Relaxed crystal structures

Cs2SnS3 (Cmcm), relaxed in r2SCAN+rVV10:
{"group": "Cmcm", "cell": {"a": 12.616, "b": 9.172, "c": 6.894}, "sites": [["Cs", "8g", 0.1546, 0.1607, 0.25], ["Sn", "4c", 0, 0.5825, 0.25], ["S", "4c", 0, 0.8406, 0.25], ["S", "8e", 0.366, 0, 0]]}

K2SnS3 (Cmcm), relaxed in r2SCAN+rVV10:
{"group": "Cmcm", "cell": {"a": 11.897, "b": 8.413, "c": 6.865}, "sites": [["K", "8g", 0.1602, 0.1645, 0.25], ["Sn", "4c", 0, 0.589, 0.25], ["S", "4c", 0, 0.8671, 0.25], ["S", "8e", 0.357, 0, 0]]}

K2BaSnS4 (Cm), relaxed in r2SCAN+rVV10:
{"group": "Cm", "cell": {"a": 7.631, "b": 10.223, "c": 6.438, "beta": 118.63}, "sites": [["K", "4b", 0, 0.2301, 0], ["Ba", "2a", 0.2273, 0, 0.5399], ["Sn", "2a", 0.6877, 0, 0.4615], ["S", "2a", 0.3485, 0, 0.1237], ["S", "2a", 0.6832, 0, 0.8326], ["S", "4b", 0.3763, 0.3107, 0.4626]]}

Na2SrSnS4 (Fmm2), relaxed in r2SCAN+rVV10:
{"group": "Fmm2", "cell": {"a": 9.47, "b": 10.539, "c": 7.458}, "sites": [["Na", "8b", 0.25, 0.25, 0], ["Sr", "4a", 0, 0, 0.1109], ["Sn", "4a", 0, 0, 0.6183], ["S", "8c", 0, 0.1967, 0.7832], ["S", "8d", 0.2018, 0, 0.4247]]}

Na2SrSnS4 (I-42m), relaxed in r2SCAN+rVV10:
{"group": "I-42m", "cell": {"a": 7.251, "c": 7.587}, "sites": [["Na", "4d", 0, 0.5, 0.25], ["Sr", "2a", 0, 0, 0], ["Sn", "2b", 0, 0, 0.5], ["S", "8i", 0.1914, 0.1914, 0.3186]]}

Na2SrSnSe4 (Fmm2), relaxed in r2SCAN+rVV10:
{"group": "Fmm2", "cell": {"a": 10.032, "b": 10.827, "c": 7.66}, "sites": [["Na", "8b", 0.25, 0.25, 0], ["Sr", "4a", 0, 0, 0.0655], ["Sn", "4a", 0, 0, 0.5742], ["Se", "8c", 0, 0.1997, 0.7503], ["Se", "8d", 0.2027, 0, 0.3782]]}

Na2SrSnS4 (Fmm2), relaxed in r2SCAN:
{"group": "Fmm2", "cell": {"a": 9.572, "b": 10.655, "c": 7.534}, "sites": [["Na", "8b", 0.25, 0.25, 0], ["Sr", "4a", 0, 0, 0.1308], ["Sn", "4a", 0, 0, 0.6382], ["S", "8c", 0, 0.1934, 0.8037], ["S", "8d", 0.1996, 0, 0.4462]]}
